Tetragonal Zr2GeBiTe2 from first principles

This crystal was modelled from Zr2GeAsTe2 (P-4m2; itself a constructed crystal) by replacing As by Bi.

VASP relaxed the cell in r2SCAN+D3(BJ), with PBE PAW potentials (Ge_d, Zr_sv, Te, Bi_d), a 500 eV cutoff, Gaussian smearing of 0.1 eV. A copy was also relaxed with rev-vdW-DF2 (VASP).

Computing times, on virtual CPUs of a shared Intel Xeon server
Method | k-points | One run
r2SCAN+D3(BJ) (VASP) | 9×9×4 | 3.9 min on 1 CPU
rev-vdW-DF2 (VASP) | 9×9×4 | 2.3 min on 1 CPU
rSCAN (VASP) | 9×9×4 | 4.2 min on 1 CPU
MS-PBEl (VASP) | 9×9×4 | 5.2 min on 1 CPU
HSE06+D3(BJ) (VASP) | 8×8×4 | 11 min on 16 CPUs
M06-SX (VASP) | 8×8×4 | 12 min on 16 CPUs
One run is the wall time to compute the 6-atom cell from scratch, at fixed geometry with those k-points, plus any analysis of its bands, orbitals and charges, which differs between methods. HSE06+D3(BJ) (VASP) takes its exact exchange from every second k-point along each axis. M06-SX (VASP) takes its exact exchange from every second k-point along each axis.

Optical values are for the mean permittivity over polarisations, from direct transitions, broadened by 0.1 eV or more, and lack excitons, local fields and phonons. They have a k-mesh of their own (18×18×8), which can leave them a few per cent off. Free electrons have Gaussian fillings of 0.2 eV here, and an assumed damping of 0.1 eV. In tests on known metals, the reflectance of orange or red light was typically 5 points off, but up to 30 in coloured ones such as copper and gold. In tests on known crystals, the index and extinction at 193 nm were typically 0.1 off, and at times 0.6.

The crystal is tetragonal (P-4m2). Its primitive cell in fractional coordinates:
a, b, c = 4.078, 4.078, 8.585 Å; α, β, γ = 90°, 90°, 90°
Ge 0 0 0
Bi 0.5 0.5 0
Zr 0.5 0 0.26
Zr 0 0.5 0.74
Te 0.5 0 0.6222
Te 0 0.5 0.3778

Formation energy (eV/atom): r2SCAN+D3(BJ) gives −0.748, rev-vdW-DF2 gives −0.656
Volume per atom (Å³): r2SCAN+D3(BJ) gives 23.80, rev-vdW-DF2 gives 24.03
Reflectance at 589 nm (%): r2SCAN+D3(BJ) gives 48.8, rev-vdW-DF2 gives 50.5
Refractive index at 589 nm: r2SCAN+D3(BJ) gives 3.92, rev-vdW-DF2 gives 4.12
Extinction coefficient at 193 nm: r2SCAN+D3(BJ) gives 2.34, rev-vdW-DF2 gives 2.32

It has no band gap in r2SCAN+D3(BJ), and the states at the Fermi level are mainly Zr d. It has none in HSE06+D3(BJ) or M06-SX either. Local-orbital vdW-DF2 in the program SIESTA disagrees on the volume per atom, giving 27.53 Å³.

At 0 K, rev-vdW-DF2 finds no imaginary vibration at the zone centre.